Relaxed point defects in Ag2BeSiO4 (Pca21)

Each is one defect in a periodic cell, named by the atoms that it adds and removes. Nearby atoms may have rearranged, and its site needn't be the most stable one. Unless it was free, the lattice is the bulk crystal's, which may come from another functional.

One O vacancy (Ag32Be16O63Si16), relaxed in HSE06:
127
Lattice="0 -9.9037 0 -10.0406 -9.9037 0 0 0 -14.4247" pbc="T T T"
Ag -9.899 -14.739 -14.418
Ag -5.083 -10.052 -14.369
Be -7.296 -7.47 -14.394
Be -2.327 -7.364 -14.4
Be -2.51 -12.267 -14.265
O -0.819 -6.943 -13.864
O -5.863 -7.972 -13.764
O -6.214 -13.035 -13.677
O -8.666 -11.937 -13.514
O -1.267 -1.682 -13.428
O -8.288 -16.883 -13.171
O -3.602 -12.807 -13.162
O -3.27 -7.739 -13.103
Ag -7.588 -9.917 -12.761
Si -9.816 -17.181 -12.647
Si -5.103 -12.574 -12.556
Si -10.003 -12.144 -12.607
Si -4.813 -7.557 -12.58
Ag -2.511 -5.02 -12.626
Ag -7.484 -14.753 -12.541
Ag -2.439 -9.814 -12.482
O -0.233 -3.817 -12.297
O -9.903 -18.747 -12.212
O -5.371 -11.009 -12.171
O -5.089 -6.01 -12.159
O -0.125 -6.317 -11.372
O -5.063 -8.512 -11.283
O -5.261 -13.469 -11.202
O -9.816 -11.3 -11.218
Ag -7.267 -7.498 -10.975
Be -0.026 -4.73 -10.976
Be -5.04 -10.075 -10.859
Ag -2.513 -2.576 -10.901
Be -9.908 -19.616 -10.82
Ag -7.543 -12.153 -10.752
Be -5.039 -5.118 -10.799
Ag -2.229 -7.355 -10.716
O -8.564 -14.259 -10.385
O -3.575 -10.499 -10.223
O -3.612 -5.427 -10.064
O -1.184 -9.379 -9.94
O -8.588 -9.219 -9.922
O -1.213 -4.307 -9.923
O -6.315 -15.519 -9.738
O -6.198 -10.395 -9.74
Ag -9.356 -17.008 -9.097
Si -7.674 -14.81 -9.123
Si -2.48 -9.936 -9.135
Ag -5.019 -12.436 -8.998
Ag -4.942 -7.419 -9.015
Si -2.432 -4.945 -9.029
Ag -0.062 -2.476 -8.955
Si -7.471 -9.836 -8.902
O -3.101 -8.68 -8.287
O -7.121 -13.56 -8.203
O -1.886 -6.222 -8.192
O -2.058 -11.144 -8.114
O -3.033 -3.776 -8.06
O -8.113 -11.037 -8.019
O -6.948 -8.644 -7.898
Ag -5.106 -14.818 -7.35
Ag -0.084 -9.956 -7.306
Be -2.489 -7.459 -7.342
Ag -9.41 -15.159 -7.248
Be -7.746 -12.412 -7.202
Be -2.691 -12.342 -7.179
Ag -4.961 -9.805 -7.231
Be -7.425 -7.755 -6.731
O -9.169 -12.919 -6.571
O -4.118 -11.811 -6.555
O -1.345 -8.098 -6.353
O -3.771 -6.889 -6.449
O -8.748 -17.956 -6.002
O -6.715 -12.146 -5.953
O -6.387 -6.895 -5.954
O -1.696 -2.826 -5.915
Ag -2.434 -5.066 -5.639
Si -5.176 -12.29 -5.404
Si -0.168 -2.6 -5.383
Ag -7.368 -14.711 -5.307
Ag -7.745 -10.154 -5.257
Ag -2.628 -9.854 -5.34
Si -0.153 -7.628 -5.346
Si -4.899 -7.268 -5.341
O -0.203 -6.017 -5.078
O -4.874 -13.849 -5.033
O -4.875 -8.852 -4.98
O -10.028 -10.939 -4.935
O -9.902 -13.449 -4.083
O -5.027 -11.355 -4.079
O -4.658 -6.382 -3.994
O -0.308 -8.44 -3.939
Ag -2.68 -12.406 -3.727
Be -5.165 -9.792 -3.665
Ag -7.564 -7.475 -3.665
Be -0.025 -5.113 -3.69
Be -4.887 -14.708 -3.642
Be -0.254 -10.038 -3.576
Ag -7.701 -12.429 -3.503
Ag -2.486 -7.361 -3.429
O -6.703 -9.49 -3.078
O -8.7 -15.537 -2.909
O -6.343 -14.399 -2.927
O -1.703 -10.447 -2.928
O -1.286 -5.383 -2.683
O -3.716 -4.298 -2.616
O -9.12 -10.403 -2.477
O -4.097 -9.369 -2.53
Si -7.517 -14.945 -1.938
Ag -5.048 -12.386 -1.791
Si -7.682 -9.952 -1.841
Si -2.747 -9.893 -1.794
Ag -5.028 -7.396 -1.781
Ag -0.2 -2.489 -1.824
Ag -9.924 -17.301 -1.717
Si -2.468 -4.839 -1.71
O -7.022 -11.238 -1.08
O -6.954 -16.132 -0.981
O -8.1 -13.708 -1.041
O -2.094 -8.637 -0.987
O -3.162 -11.105 -0.78
O -7.954 -8.734 -0.787
O -2.989 -6.067 -0.754
O -1.939 -3.607 -0.768
Be -7.523 -12.472 -0.099
Ag -0.142 -9.787 -0.118
Ag -5.007 -5.04 -0.017
